Relaxed structures from a DFT study of an O vacancy in amorphous In-Ga-Zn oxide (In:Ga:Zn = 1:1:2)

They can include metastable forms and reference structures, such as a clean host or a free molecule. Learned potentials proposed many of the starting structures, and made any amorphous part.

A periodic cell (Ga18In18O89Zn36), relaxed in HSE06:
161
Lattice="12.7268 0 0 0 12.7268 0 0 0 12.7268" pbc="T T T"
O 2.625 3.462 0.064
O 4.493 0.385 0.523
In 4.528 2.51 0.486
Zn 10.723 9.923 0.591
Ga 10.615 2.386 0.728
Zn 7.822 0.953 0.846
Ga 2.037 5.036 0.882
O 11.228 0.47 0.957
O 7.967 5.004 1.013
Ga 9.759 5.488 1.023
In 5.593 5.885 0.955
O 3.464 6.223 0.963
O 12.209 8.623 1.04
Zn 0.589 0.274 1.089
Zn 7.973 10.859 1.23
O 1.293 11.26 1.207
O 11.01 4.153 1.26
O 0.674 2.102 1.629
Zn 2.775 7.95 1.704
O 6.458 1.942 1.793
O 6.105 7.731 2.067
O 8.708 12.453 2.245
O 9.574 6.743 2.318
Zn 7.952 7.631 2.268
Zn 7.252 3.692 2.395
O 10.907 10.767 2.401
O 6.203 11.328 2.376
O 1.303 4.806 2.537
In 5.033 0.458 2.585
O 3.835 2.354 2.551
O 5.629 4.699 2.604
Ga 10.55 12.646 2.606
Ga 2.248 11.117 2.719
O 10.495 2.078 2.76
O 8.315 9.454 2.78
O 3.425 9.668 2.764
In 12.312 3.675 2.873
Zn 12.681 8.625 2.913
In 5.494 9.457 2.973
Zn 2.016 1.847 3.079
O 1.645 7.687 3.339
O 2.944 12.695 3.297
Ga 9.964 9.774 3.595
In 4.513 3.66 3.994
Ga 10.261 6.675 3.994
O 11.085 8.346 3.97
O 0.972 10.415 3.974
In 7.527 11.806 4.029
O 8.265 3.897 4.054
Zn 1.862 5.853 4.062
Ga 9.428 2.531 4.173
O 11.332 5.197 4.155
O 11.525 12.675 4.209
O 0.706 2.644 4.427
O 5.713 0.28 4.608
O 8.403 0.96 4.615
O 3.571 5.284 4.78
In 2.491 9.097 4.787
O 6.444 9.998 4.882
O 9.09 10.626 5.037
O 8.777 6.961 5.074
O 4.414 8.34 5.124
Ga 12.543 11.408 5.078
Zn 3.686 0.072 5.24
Zn 12.151 1.487 5.348
Zn 7.938 8.791 5.31
Zn 6.793 1.703 5.499
O 3.379 2.013 5.524
Zn 7.368 4.941 5.498
O 5.88 3.381 5.573
In 5.146 6.418 5.63
O 3.561 10.906 5.638
O 10.444 2.465 5.741
O 1.173 5.22 5.909
Zn 11.974 5.217 5.932
O 11.692 10.083 6.032
Ga 5.001 9.88 6.078
O 0.659 12.671 6.128
In 1.831 3.257 6.244
Zn 9.388 0.79 6.268
O 1.511 8.269 6.39
O 11.482 7.143 6.852
Ga 12.535 8.691 6.871
Zn 4.688 2.701 6.985
Zn 9.388 6.806 6.972
Zn 1.991 6.515 7.119
O 8.658 8.767 7.137
In 9.893 10.421 7.125
O 7.981 1.817 7.184
O 10.422 12.351 7.229
O 8.348 4.998 7.305
Zn 9.588 3.41 7.424
O 0.421 2.276 7.528
O 11.324 4.59 7.608
O 3.942 6.559 7.578
Ga 0.76 0.493 7.844
O 3.219 3.664 7.834
O 5.384 9.604 7.812
O 5.345 1.122 7.954
O 12.721 9.436 8.541
Ga 7.124 1.01 8.589
Ga 11.661 6.244 8.558
Ga 4.002 5.087 8.695
Zn 4.981 7.904 8.698
O 0.865 6.58 8.791
O 2.269 0.107 8.888
Zn 10.534 0.387 8.908
O 5.708 4.385 8.902
Ga 7.326 5.301 8.879
O 6.791 7.063 8.908
O 7.514 11.979 8.947
O 10.256 2.356 9.03
O 9.879 6.938 9.048
In 12.107 3.273 9.197
In 8.358 8.419 9.192
Zn 6.003 10.793 9.158
O 12.469 12.657 9.332
O 9.774 10.047 9.354
In 4.118 0.663 9.502
In 1.501 8.509 9.608
O 3.546 8.342 10.019
O 7.242 1.95 10.148
O 11.709 5.184 10.115
Zn 11.5 9.633 10.122
O 3.185 5.427 10.326
Ga 1.295 12.175 10.339
O 1.046 3.374 10.402
O 8.264 4.684 10.383
O 7.096 9.578 10.388
Zn 5.839 3.221 10.454
Zn 0.97 5.436 10.536
O 4.799 11.721 10.475
O 9.73 0.141 10.651
Zn 9.109 2.091 10.674
Zn 9.888 5.699 10.654
O 1.861 10.508 10.74
O 4.216 2.174 10.843
Zn 2.908 3.552 10.81
In 8.483 11.205 10.833
O 12.69 8.308 11.033
Zn 3.622 9.835 11.42
In 11.536 0.159 11.624
Zn 3.616 6.962 11.632
O 0.965 0.497 11.805
O 11.531 2.295 11.797
O 11.79 10.814 11.76
Zn 6.229 8.724 11.886
O 5.582 6.991 11.953
Zn 7.701 3.995 12.141
Zn 0.762 2.553 12.236
O 5.733 3.962 12.325
O 10.271 6.491 12.331
Ga 5.444 11.892 12.264
O 0.892 5.816 12.421
O 7.25 12.203 12.371
Zn 12.123 7.04 12.482
In 0.8 9.737 12.516
O 8.985 10.033 12.546
O 2.555 8.586 12.632
O 5.119 10.117 12.626
O 8.886 2.371 12.67
